Relaxed surfaces of Ni5GaAs2 (Immm)

Miller indices refer to the conventional cell with roughly a = 3.7 Å, b = 5.1 Å, c = 11.2 Å. A slab's termination, or an adsorbate's site, needn't be the most stable one. Unless it was free, the lattice is the bulk crystal's, which may come from another functional.

A (121) slab (12 As, 6 Ga and 30 Ni atoms), relaxed in r2SCAN:
48
Lattice="6.3586 0 0 -2.3198 7.8236 0 0 0 24.9622" pbc="T T F"
As -0.691 4.14 6.721
Ni 1.238 5.315 7.296
Ni 5.259 1.963 7.406
Ga 3.241 6.677 7.437
Ni 1.129 2.904 7.492
As 3.034 1.743 7.716
Ni 3.52 4.11 7.712
Ni 0.951 0.482 7.769
As 0.099 6.746 8.731
Ni 4.337 0.323 9.126
Ni -0.128 4.317 9.147
Ga 0.037 1.804 9.518
Ni 2.114 5.607 9.458
Ni 2.201 3.095 9.678
Ni -2.039 6.936 9.731
As 4.102 4.566 9.936
As 3.387 1.625 11.012
Ni 0.88 7.045 11.079
Ni 5.318 3.138 11.291
Ni 5.398 0.584 11.424
Ga 1.07 4.52 11.467
Ni 1.202 2.002 11.732
Ni 3.131 5.912 11.724
As -1.25 7.377 11.912
As 4.41 4.488 13.05
Ni 4.278 2.039 13.23
Ni 0.029 5.953 13.238
Ni 0.082 3.457 13.538
Ga 2.091 7.345 13.495
Ni 0.162 0.903 13.671
Ni 2.28 4.82 13.883
As 2.094 2.416 13.95
As -0.941 7.299 15.026
Ni -1.159 4.929 15.232
Ni 3.279 0.946 15.284
Ga 5.443 2.238 15.444
Ni 1.047 6.258 15.504
Ni 1.143 3.718 15.836
Ni 3.288 7.548 15.815
As 3.061 5.119 16.231
As 2.447 2.298 17.246
Ni 4.53 3.559 17.193
Ni -0.36 7.755 17.25
Ni 4.351 1.137 17.471
Ga -0.081 5.188 17.525
Ni 0.222 2.078 17.556
Ni 1.923 6.55 17.667
As 3.851 7.725 18.241

A (103) slab (8 As, 4 Ga and 20 Ni atoms), relaxed in r2SCAN:
32
Lattice="5.0203 0 0 -2.5101 7.7646 0 0 0 23.6832" pbc="T T F"
As 0 1.528 7.032
Ni -1.289 7.367 7.736
Ni 1.289 7.367 7.736
Ga 0 5.234 7.901
Ni 2.51 5.166 8.046
Ni 1.22 3.078 8.355
Ni 3.8 3.078 8.355
As 2.51 1.168 8.803
As 2.51 6.864 9.643
Ni -1.257 4.878 10.187
Ni 1.257 4.878 10.187
Ga 0 2.687 10.539
Ni 2.51 2.705 10.532
Ni 1.275 0.543 10.942
Ni 3.746 0.543 10.942
As 0 6.311 11.513
As 2.51 4.35 12.17
Ni 1.275 2.353 12.741
Ni 3.746 2.353 12.741
Ga 0 0.209 13.144
Ni 2.51 0.191 13.152
Ni -1.253 5.783 13.496
Ni 1.253 5.783 13.496
As 0 3.797 14.04
As 2.51 1.728 14.88
Ni -1.29 7.582 15.328
Ni 1.29 7.582 15.328
Ni 0 5.494 15.637
Ga 2.51 5.427 15.782
Ni 1.221 3.293 15.947
Ni 3.799 3.293 15.947
As 0 1.367 16.651

A (013) slab (16 As, 8 Ga and 40 Ni atoms), relaxed in r2SCAN:
64
Lattice="3.6165 0 0 0 18.7156 0 0 0 25.9012" pbc="T T F"
Ni 0 18.605 7.26
As 1.808 14.367 7.804
Ni 1.808 16.646 7.882
As 0 5.152 7.973
As 1.808 8.321 8.128
Ni 1.808 3.649 8.299
Ni 0 12.962 8.312
Ga 0 1.93 8.499
Ga 1.808 11.333 8.612
Ni 0 9.757 8.759
Ni 1.808 0.241 8.867
Ni 0 7.254 9.054
As 0 17.361 9.062
Ni 0 15.155 9.551
Ni 1.808 5.698 9.652
Ni 0 3.968 9.979
Ni 1.808 13.466 9.981
Ni 1.808 2.248 10.314
Ni 0 11.703 10.377
Ni 1.808 7.934 10.818
As 0 9.484 11.017
As 1.808 0.123 11.242
Ga 0 6.076 11.324
Ni 0 17.185 11.329
Ga 1.808 15.452 11.456
Ni 1.808 4.247 11.73
Ni 0 13.753 11.738
As 0 2.597 11.876
As 1.808 12.082 11.871
Ni 1.808 9.848 12.569
Ni 0 0.447 12.845
Ni 0 8.08 12.803
Ni 1.808 6.355 13.056
Ni 1.808 17.438 13.098
Ni 0 15.669 13.332
As 1.808 4.205 14.025
As 0 13.435 14.03
Ni 0 2.555 14.171
Ni 1.808 11.764 14.163
Ga 0 10.066 14.445
Ga 1.808 0.726 14.577
Ni 1.808 8.332 14.572
As 0 6.679 14.66
As 1.808 16.034 14.884
Ni 0 17.583 15.084
Ni 1.808 13.815 15.524
Ni 0 4.554 15.587
Ni 1.808 2.834 15.923
Ni 0 12.052 15.92
Ni 0 1.104 16.249
Ni 1.808 10.362 16.35
As 1.808 8.156 16.839
Ni 1.808 18.263 16.847
Ni 0 6.561 17.034
Ni 1.808 15.761 17.142
Ga 0 14.185 17.289
Ga 1.808 4.872 17.403
Ni 0 3.153 17.602
Ni 1.808 12.555 17.589
As 0 17.196 17.773
As 1.808 1.65 17.929
Ni 0 8.872 18.02
As 0 11.151 18.098
Ni 1.808 6.912 18.641

A (110) slab (16 As, 8 Ga and 40 Ni atoms), relaxed in r2SCAN:
64
Lattice="6.3586 0 0 -0.338 10.8112 0 0 0 25.7176" pbc="T T F"
Ga 4.337 7.706 7.448
As 1.255 6.818 8.034
Ni 4.098 9.965 8.045
Ni 3.277 3.362 8.146
Ni 0.017 8.715 8.096
As 1.82 10.137 8.111
As 4.492 1.446 8.243
As 5.212 4.492 8.19
Ni 1.107 4.595 8.194
Ni 3.304 5.84 8.425
Ni 0.14 0.317 8.472
Ni 5.596 6.562 9.246
Ni 2.677 8.24 9.238
Ni 2.299 1.358 9.262
Ni 6.27 2.646 9.273
Ga 5.051 9.061 10.039
Ga 2.047 3.681 10.111
Ni 1.808 6.124 10.441
Ni 5.198 0.704 10.524
Ni 4.239 4.77 10.492
Ni 0.895 10.179 10.477
Ni 3.998 7.188 11.221
As 3.052 0.695 11.393
Ni 0.996 1.772 11.374
As 5.364 2.972 11.406
As 1.978 8.359 11.441
As 6.069 6.124 11.454
Ni 3.168 3.036 12.151
Ni 0.921 4.289 12.166
Ni -0.225 8.474 12.183
Ni 3.948 9.682 12.155
Ga 3.062 5.473 12.816
Ga 0.024 0.068 12.901
Ni 2.972 7.877 13.535
Ni 2.164 1.251 13.551
Ni 6.276 2.504 13.567
Ni 5.158 6.67 13.562
As 4.08 2.569 14.311
Ni 2.09 3.768 14.344
As 0.033 4.846 14.325
As 0.77 7.993 14.277
As 3.037 10.228 14.264
Ni 5.108 9.163 14.497
Ni 5.205 0.77 15.225
Ni 4.246 4.837 15.194
Ni 1.852 6.173 15.241
Ni 0.94 10.228 15.276
Ga 1.038 1.859 15.607
Ga 4.055 7.291 15.678
Ni 3.174 2.894 16.444
Ni 0.787 4.183 16.456
Ni 0.07 8.112 16.48
Ni 3.51 9.79 16.471
Ni 2.946 5.224 17.245
Ni 5.802 10.512 17.293
Ni 1.978 0.945 17.524
As 4.232 1.049 17.528
As 4.952 4.095 17.475
Ni 6.167 2.179 17.572
As 0.928 6.215 17.606
Ni 2.731 7.636 17.622
Ni 5.008 6.387 17.673
As 1.493 9.534 17.684
Ga 4.769 8.645 18.27

A (123) slab (12 As, 6 Ga and 30 Ni atoms), relaxed in r2SCAN:
48
Lattice="6.3586 0 0 -0.0751 8.8043 0 0 0 24.3396" pbc="T T F"
As 3.611 1.499 7.233
As 4.325 6.684 7.44
Ga 0.979 7.563 7.634
Ni 5.4 0.054 7.782
Ni 5.628 2.517 7.864
Ni 1.412 1.194 8.082
Ni 6.199 5.459 8.22
Ni 2.307 5.737 8.29
As 1.216 3.583 8.429
Ni 3.508 3.526 8.786
Ni 3.13 8.216 8.793
Ni 4.256 5.95 9.622
Ga 4.501 1.48 9.685
Ni 5.636 3.768 10.039
As 1.319 0.111 10.12
Ni 5.398 8.112 10.192
Ni 2.034 2.356 10.466
As 0.013 5.994 10.524
Ni 2.208 6.766 10.658
Ga 3.313 4.461 11.202
Ni 3.321 0.139 11.362
Ni 4.445 2.317 11.914
As 0.301 3.025 11.933
Ni 4.382 6.69 11.999
Ni 1.211 5.242 12.34
As 5.367 0.103 12.406
Ni 1.223 0.811 12.425
Ni 2.347 2.989 12.977
Ga 2.28 7.472 13.137
Ni 3.385 5.167 13.681
As 5.58 5.938 13.816
Ni 3.635 0.772 13.874
Ni 0.195 3.821 14.148
As 4.349 3.017 14.219
Ni -0.043 8.164 14.301
Ga 1.167 1.648 14.654
Ni 1.337 5.982 14.718
Ni 2.463 3.717 15.547
Ni 2.085 8.406 15.554
As 4.377 8.35 15.911
Ni 3.286 6.195 16.05
Ni 5.753 6.473 16.12
Ni 4.256 1.934 16.257
Ni 0.04 0.611 16.475
Ni 0.268 3.074 16.558
Ga 4.614 4.37 16.705
As 1.268 5.249 16.9
As 2.057 1.629 17.107

A (001) slab (6 As, 3 Ga and 15 Ni atoms), relaxed in r2SCAN:
24
Lattice="3.6165 0 0 0 5.0203 0 0 0 29.7198" pbc="T T F"
As 0 0 7.009
Ni 1.808 1.225 8.056
Ni 1.808 3.795 8.056
Ga 0 2.51 9.164
Ni 0 0 9.317
Ni 1.808 1.254 10.571
Ni 1.808 3.767 10.571
As 0 0 11.628
As 1.808 2.51 12.53
Ni 0 1.265 13.573
Ni 0 3.755 13.573
Ga 1.808 0 14.86
Ni 1.808 2.51 14.86
Ni 0 1.265 16.147
Ni 0 3.755 16.147
As 1.808 2.51 17.19
As 0 0 18.092
Ni 1.808 1.254 19.148
Ni 1.808 3.767 19.148
Ni 0 0 20.403
Ga 0 2.51 20.555
Ni 1.808 1.225 21.664
Ni 1.808 3.795 21.664
As 0 0 22.711

A (112) slab (16 As, 8 Ga and 40 Ni atoms), relaxed in r2SCAN with the first 26 atoms held:
64
Lattice="6.3586 0 0 1.9067 12.2268 0 0 0 24.4596" pbc="T T F"
As 6.324 4.284 10.716
As 7.277 10.398 10.716
Ni 4.452 0.409 10.889
Ga 3.311 2.693 10.932
Ni 5.406 6.523 10.889
Ga 4.264 8.806 10.932
Ni 2.169 4.977 10.976
Ni 3.123 11.09 10.976
As 0.298 1.101 11.149
As 1.251 7.215 11.149
Ni 2.32 0.786 12.23
Ni 4.42 4.626 12.179
Ni 3.273 6.9 12.23
Ni 5.373 10.739 12.179
Ni 1.173 3.06 12.28
Ni 2.127 9.173 12.28
As 4.342 0.471 13.311
As 5.295 6.584 13.311
Ni 3.424 2.709 13.483
Ga 2.282 4.993 13.527
Ni 4.377 8.822 13.483
Ga 3.236 11.106 13.527
Ni 0.187 1.163 13.571
Ni 1.141 7.276 13.571
As 5.628 3.401 13.743
As 6.581 9.515 13.743
As 1.515 1.737 7.385
Ni 5.673 2.346 7.53
As 3.627 11.143 7.912
As 1.776 8.033 7.976
Ga 4.319 0.42 8.305
Ga 5.077 6.932 8.314
Ni 3.404 2.665 8.357
As 2.855 4.88 8.506
Ni 7.874 10.243 8.547
Ni 3.815 8.939 8.593
Ni 5.116 4.565 8.656
Ni 0.191 0.386 8.842
Ni 1.122 3.463 8.923
Ni 7.213 6.088 8.92
Ni 5.271 10.761 9.535
Ni 6.39 8.484 9.61
Ni 2.344 0.845 9.702
Ni 3.128 6.862 9.717
Ni 5.376 2.409 9.816
Ni 6.576 5.277 14.643
Ni 2.465 0.824 14.742
Ni 3.249 6.841 14.758
Ni 7.468 11.429 14.849
Ni 2.228 9.152 14.925
Ni 4.739 1.597 15.539
Ni 4.471 4.222 15.537
Ni 5.402 7.3 15.617
Ni 6.836 3.121 15.803
Ni 5.984 9.669 15.912
Ni 3.685 10.974 15.866
As 2.738 2.806 15.953
Ga 0.516 0.754 16.145
Ni 2.189 5.021 16.103
Ga 1.274 7.266 16.155
As 3.873 8.769 16.547
As 5.724 11.879 16.484
Ni 6.279 5.34 16.929
As 4.078 5.949 17.074

A (213) slab (28 As, 14 Ga and 70 Ni atoms), relaxed in r2SCAN:
112
Lattice="10.672 0 0 -3.4977 12.2268 0 0 0 24.8017" pbc="T T F"
As 8.675 3.939 7.216
Ga 6.604 6.694 7.212
As 6.923 10.288 7.282
As 1.596 3.221 7.79
Ni -2.36 8.471 7.838
As -0.276 9.39 7.909
Ni -0.499 2.407 8.032
Ni 4.294 6.8 7.976
Ni 5.917 0.769 8.086
Ni -0.07 4.915 8.057
Ni -1.785 11.157 8.134
As 2.809 10.796 8.33
Ga 3.63 1.236 8.542
Ni 7.74 2.294 8.527
As 4.368 4.628 8.542
Ga 1.946 7.3 8.472
Ni 5.939 8.545 8.456
Ni 8.354 5.898 8.578
Ni 6.612 12.139 8.705
Ni 0.634 11.224 8.931
Ni 2.185 5.076 9.068
Ni -0.414 7.403 9.115
Ni 3.674 8.882 9.166
Ni 1.364 1.372 9.281
Ni 5.436 2.808 9.284
Ni 7.718 0.022 9.584
Ni 6.011 6.087 9.611
As 7.3 4.184 9.797
As 5.51 10.368 9.806
Ni 1.343 9.111 9.893
Ni 3.093 3.028 10.059
Ga 7.791 7.859 10.078
Ga 9.535 1.769 10.185
As -0.515 5.375 10.234
As -2.295 11.533 10.3
Ni 5.397 0.545 10.417
Ni 3.676 6.594 10.354
Ni -1.041 9.566 10.409
Ni 0.721 3.458 10.579
Ni 5.43 8.243 10.863
Ni 7.182 2.154 10.954
Ni 1.263 6.838 10.964
Ni 3.017 0.742 11.128
As 0.744 10.998 11.329
Ni 7.229 9.896 11.449
Ni 8.979 3.813 11.51
As 2.486 4.917 11.471
Ga 3.057 8.61 11.65
Ni -1.09 7.297 11.655
Ni 0.668 1.187 11.766
Ga 4.799 2.509 11.758
As 7.151 0.038 11.877
As 5.382 6.138 11.899
Ni 6.611 4.23 12.246
Ni 4.859 10.324 12.179
Ni 0.707 8.939 12.319
Ni 2.446 2.856 12.483
Ni 8.966 1.471 12.622
Ni 7.215 7.565 12.555
As 8.444 5.657 12.902
As 6.674 11.757 12.925
Ga -1.645 9.286 13.044
Ni 2.486 10.608 13.036
Ni 4.243 4.498 13.147
Ga 0.097 3.185 13.152
As 0.667 6.878 13.331
Ni 4.847 7.982 13.292
Ni 6.596 1.899 13.353
As 2.41 0.797 13.473
Ni 0.137 11.053 13.674
Ni 1.891 4.957 13.838
Ni 6.644 9.641 13.848
Ni 8.395 3.551 13.938
Ni 2.433 8.337 14.223
Ni 4.195 2.228 14.392
Ni -0.522 5.201 14.448
Ni -2.244 11.25 14.385
As 5.448 0.262 14.501
As 3.668 6.42 14.568
Ga 4.29 10.026 14.617
Ga 6.034 3.936 14.724
Ni 0.06 8.767 14.743
Ni 1.81 2.683 14.909
As 8.316 1.427 14.996
As 6.525 7.611 15.005
Ni 7.814 5.707 15.191
Ni 6.108 11.773 15.217
Ni -2.283 8.986 15.518
Ni 1.789 10.423 15.521
Ni -0.52 2.913 15.636
Ni 3.568 4.391 15.687
Ni 0.969 6.718 15.733
Ni 2.52 0.571 15.871
Ni 3.716 11.883 16.097
Ni 5.472 5.897 16.224
Ni 7.886 3.25 16.345
Ga 1.207 4.494 16.33
As -1.215 7.167 16.26
Ni 6.086 9.501 16.275
Ga -0.477 10.559 16.26
As 0.344 0.998 16.472
Ni 4.938 0.637 16.668
Ni 3.224 6.879 16.744
Ni -2.764 11.026 16.716
Ni -1.14 4.995 16.825
Ni 3.653 9.388 16.769
As 3.429 2.405 16.893
Ni 5.514 3.324 16.964
As 1.558 8.573 17.012
As 6.903 1.507 17.52
Ga 7.221 5.101 17.59
As 5.15 7.855 17.586

A (123) slab (24 As, 12 Ga and 60 Ni atoms), relaxed in r2SCAN:
96
Lattice="8.8046 0 0 0.1085 12.7167 0 0 0 24.79" pbc="T T F"
Ga 7.421 6.867 7.263
As 6.263 3.694 7.358
As 6.31 9.959 7.366
Ni 3.661 1.199 7.558
As 3.006 5.545 7.811
Ni 5.343 5.74 7.878
Ni 0.956 6.575 7.888
As 3.192 11.71 7.872
Ni 5.431 11.988 8.009
Ni 4.08 3.535 8.176
Ni 8.312 9.05 8.211
Ni 8.194 2.915 8.34
Ni 4.123 9.679 8.299
Ga 1.782 2.316 8.557
Ni 5.883 1.826 8.688
Ga 1.839 8.583 8.725
Ni 5.987 8.156 8.772
As 0.184 11.185 9.094
Ni 1.707 0.063 9.331
As 0.118 4.921 9.256
Ni 3.756 7.229 9.326
Ni 8.225 0.798 9.525
Ni 8.16 7.108 9.645
Ni 4.037 0.669 9.757
Ni 6.595 4.08 9.804
Ni 2.339 4.312 9.833
Ni 6.734 10.365 9.76
As 5.952 6.266 10.036
Ni 2.495 10.475 10.02
As 6.301 12.608 9.987
Ga 4.475 2.995 10.521
Ni 0.114 3.041 10.608
Ga 4.61 9.341 10.65
Ni 0.168 9.379 10.554
Ni 2.259 1.895 11.099
Ni 6.662 1.967 11.179
As 3.061 6.079 11.235
Ni 6.757 8.3 11.239
Ni 2.411 8.303 11.254
As 3.087 12.379 11.44
Ni 0.889 11.529 11.604
Ni 0.836 5.166 11.679
As 0.053 1.009 11.754
Ni 5.267 5.033 11.841
As 0.197 7.388 11.781
Ni 5.354 11.485 11.775
Ni 3.03 4.004 12.278
Ga 7.47 4.004 12.407
Ga 7.548 10.38 12.383
Ni 3.183 10.379 12.512
Ni 0.946 9.35 12.949
As 6.052 0.658 13.036
Ni 0.86 2.899 13.015
As 6.017 6.996 13.009
Ni 5.377 9.218 13.111
Ni 5.324 2.854 13.186
As 3.127 2.005 13.35
Ni 3.802 6.08 13.536
Ni 8.261 6.084 13.551
As 3.153 8.305 13.555
Ni 8.355 12.417 13.611
Ni 3.955 12.488 13.691
Ga 1.603 5.043 14.14
Ni 6.046 5.004 14.236
Ni 6.1 11.343 14.182
Ga 1.738 11.389 14.269
As 8.717 1.775 14.803
Ni 3.719 3.908 14.77
As 0.261 8.118 14.754
Ni 2.068 0.998 15.033
Ni 8.284 4.019 15.03
Ni 3.874 10.071 14.957
Ni 8.423 10.303 14.986
Ni 6.858 7.276 15.145
Ni 6.685 0.869 15.264
Ni 4.398 1.604 15.459
Ni 2.458 7.155 15.464
As 6.096 9.463 15.534
As 6.029 3.199 15.696
Ni 0.227 6.227 16.018
Ga 4.375 5.8 16.065
Ni 0.331 12.557 16.102
Ga 4.432 12.067 16.233
Ni 2.091 4.704 16.491
Ni 6.824 11.468 16.45
Ni 6.706 5.333 16.579
Ni 2.134 10.849 16.614
Ni 0.782 2.396 16.781
As 3.021 2.673 16.918
Ni 5.257 7.809 16.902
Ni 0.871 8.644 16.912
As 3.208 8.839 16.979
Ni 2.444 0.467 17.232
As 8.708 4.425 17.424
As 8.755 10.69 17.432
Ga 7.597 7.517 17.527

A (105) slab (12 As, 6 Ga and 30 Ni atoms), relaxed in r2SCAN:
48
Lattice="5.0203 0 0 -2.5101 10.6117 0 0 0 23.7478" pbc="T T F"
As 2.51 0.359 6.945
Ga 0 4.421 7.072
As 2.51 8.474 7.128
Ni 1.232 2.285 7.184
Ni 3.788 2.285 7.184
Ni 2.51 4.333 7.261
Ni -1.289 6.493 7.474
Ni 1.289 6.493 7.474
Ni -1.255 9.766 8.675
Ni 1.255 9.766 8.675
As 0 7.738 8.878
Ga 0 1.296 9.037
Ni 2.51 1.338 9.062
As 2.51 5.592 9.226
Ni 1.256 3.546 9.293
Ni 3.764 3.546 9.293
Ni -1.236 6.692 10.814
Ni 1.236 6.692 10.814
Ni 0 8.915 10.837
Ga 2.51 8.894 10.812
As 0 4.625 10.91
Ni 1.254 0.475 11.026
Ni 3.766 0.475 11.026
As 2.51 2.562 11.068
As 0 1.541 12.679
Ni 1.256 3.627 12.722
Ni 3.764 3.627 12.722
As 0 10.089 12.838
Ni 0 5.799 12.911
Ga 2.51 5.82 12.936
Ni -1.236 8.022 12.934
Ni 1.236 8.022 12.934
Ni 1.254 0.556 14.455
Ni 3.766 0.556 14.455
As 2.51 9.122 14.522
Ni 0 2.764 14.686
Ga 2.51 2.807 14.71
As 0 6.976 14.87
Ni 1.255 4.949 15.073
Ni 3.765 4.949 15.073
Ni -1.289 8.222 16.274
Ni 1.289 8.222 16.274
Ni 2.51 10.382 16.487
Ni 1.278 1.817 16.564
Ni 3.742 1.817 16.564
As 2.51 6.24 16.619
Ga 0 10.294 16.676
As 0 3.744 16.803

A (100) slab (12 As, 6 Ga and 30 Ni atoms), relaxed in r2SCAN:
48
Lattice="5.0203 0 0 0 11.1106 0 0 0 23.0214" pbc="T T F"
As 0 2.331 6.807
As 0 8.78 6.807
Ni 0 0 6.937
Ga 2.51 0 7.073
Ni 1.239 4.234 7.236
Ni 3.781 4.234 7.236
Ni 1.239 6.877 7.236
Ni 3.781 6.877 7.236
Ni 1.223 1.314 8.722
Ni 3.797 1.314 8.722
Ni 1.223 9.797 8.722
Ni 3.797 9.797 8.722
As 2.51 3.219 8.833
As 2.51 7.891 8.833
Ga 0 5.555 8.87
Ni 2.51 5.555 8.891
Ni 0 0 10.529
Ga 2.51 0 10.525
As 0 2.309 10.584
As 0 8.801 10.584
Ni 1.257 4.268 10.666
Ni 3.763 4.268 10.666
Ni 1.257 6.843 10.666
Ni 3.763 6.843 10.666
Ni 1.253 1.287 12.355
Ni 3.767 1.287 12.355
As 2.51 3.246 12.437
As 2.51 7.864 12.437
Ni 1.253 9.823 12.355
Ni 3.767 9.823 12.355
Ga 0 5.555 12.496
Ni 2.51 5.555 12.493
Ni 0 0 14.13
Ga 2.51 0 14.151
As 0 2.336 14.188
As 0 8.774 14.188
Ni 1.287 4.241 14.3
Ni 3.733 4.241 14.3
Ni 1.287 6.869 14.3
Ni 3.733 6.869 14.3
Ni 1.271 1.322 15.785
Ni 3.749 1.322 15.785
Ni 1.271 9.789 15.785
Ni 3.749 9.789 15.785
Ga 0 5.555 15.949
Ni 2.51 5.555 16.084
As 2.51 3.225 16.214
As 2.51 7.886 16.214

A (110) slab (8 As, 4 Ga and 20 Ni atoms), relaxed in r2SCAN with the first 13 atoms held:
32
Lattice="6.1873 0 0 -3.0936 5.5553 0 0 0 24.9878" pbc="T T F"
Ni -0.044 1.288 10.654
Ni 3.05 4.267 10.654
Ni 4.073 0 11.392
As 4.073 2.315 11.392
As 0.98 3.241 11.392
Ni 2.003 1.288 12.129
Ni -1.09 4.267 12.129
Ga 6.11 0 12.859
Ni 4.03 1.288 13.589
Ni 0.936 4.267 13.589
Ni 1.959 0 14.326
As 1.959 2.315 14.326
As -1.134 3.241 14.326
Ga 3.828 0 7.216
Ni 1.92 1.257 7.978
Ni -1.174 4.298 7.978
As -0.113 2.295 8.293
As 2.98 3.26 8.293
Ni 5.998 0 8.362
Ni 4.08 1.373 9.251
Ni 0.987 4.182 9.251
Ga 2.002 0 10.011
Ni -0.088 1.342 15.129
Ni 3.006 4.213 15.129
Ga 4.037 0 15.69
Ni 2.047 1.373 16.481
Ni -1.047 4.183 16.481
Ni 0.073 0 17.193
As 0.071 2.286 17.465
As 3.165 3.269 17.465
Ni 4.238 1.279 17.649
Ni 1.145 4.277 17.649
